Relaxed structures: P63/mmc Mg(0001) on Fm-3m La(111)

4 cells of Mg(0001) on 3 of La(111), with [2-1-10] along [1-21]; the film is strained by +2.4% and +2.4% in the plane and −1.1% along its normal. The learned potential PET-MAD placed the film on the substrate, for up to three pairs of terminations. DFT then relaxed up to 6 Å on each side of the interface, with the rest of the substrate held and the rest of the film rigid, and the same atoms of each slab alone.

The interface (La12Mg20), relaxed in r2SCAN+rVV10:
32
Lattice="0 6.4357 0 -5.5734 -3.2178 0 0 0 35.84" pbc="T T F"
La -3.712 -0.01 6.989
La -5.57 3.208 6.989
La -1.854 3.208 6.989
La -5.567 1.062 9.784
La -1.851 1.062 9.784
La -3.709 4.279 9.784
La -3.675 0.168 12.791
La -5.522 -3.1 13.034
La -1.782 3.373 13.007
La -3.685 -1.72 15.931
La -5.413 1.263 15.937
La -1.959 1.291 15.899
Mg -3.606 0.266 18.878
Mg -0.678 1.946 18.933
Mg -3.589 3.325 18.96
Mg -0.956 5.176 18.983
Mg -4.493 -1.364 21.516
Mg -1.746 0.306 21.521
Mg -4.561 1.852 21.523
Mg -1.737 3.478 21.541
Mg -3.592 0.269 24.093
Mg -0.805 1.878 24.093
Mg -3.592 3.487 24.093
Mg -0.805 5.096 24.093
Mg -4.52 -1.345 26.679
Mg -1.733 0.264 26.679
Mg -4.52 1.873 26.679
Mg -1.733 3.482 26.679
Mg -3.591 0.268 29.265
Mg -0.804 1.877 29.265
Mg -3.591 3.486 29.265
Mg -0.804 5.095 29.265

The strained slab of P63/mmc Mg(0001) alone (Mg20), relaxed in r2SCAN+rVV10:
20
Lattice="0 6.4357 0 -5.5734 -3.2178 0 0 0 24" pbc="T T F"
Mg -3.548 0.267 6.842
Mg -0.759 1.876 6.844
Mg -3.547 3.485 6.842
Mg -0.762 5.094 6.843
Mg -4.474 -1.342 9.424
Mg -1.688 0.267 9.424
Mg -4.476 1.875 9.423
Mg -1.689 3.484 9.425
Mg -3.549 0.265 11.986
Mg -0.763 1.874 11.986
Mg -3.549 3.483 11.986
Mg -0.763 5.092 11.986
Mg -4.477 -1.349 14.572
Mg -1.69 0.26 14.572
Mg -4.477 1.869 14.572
Mg -1.69 3.478 14.572
Mg -3.548 0.264 17.158
Mg -0.761 1.873 17.158
Mg -3.548 3.482 17.158
Mg -0.761 5.091 17.158
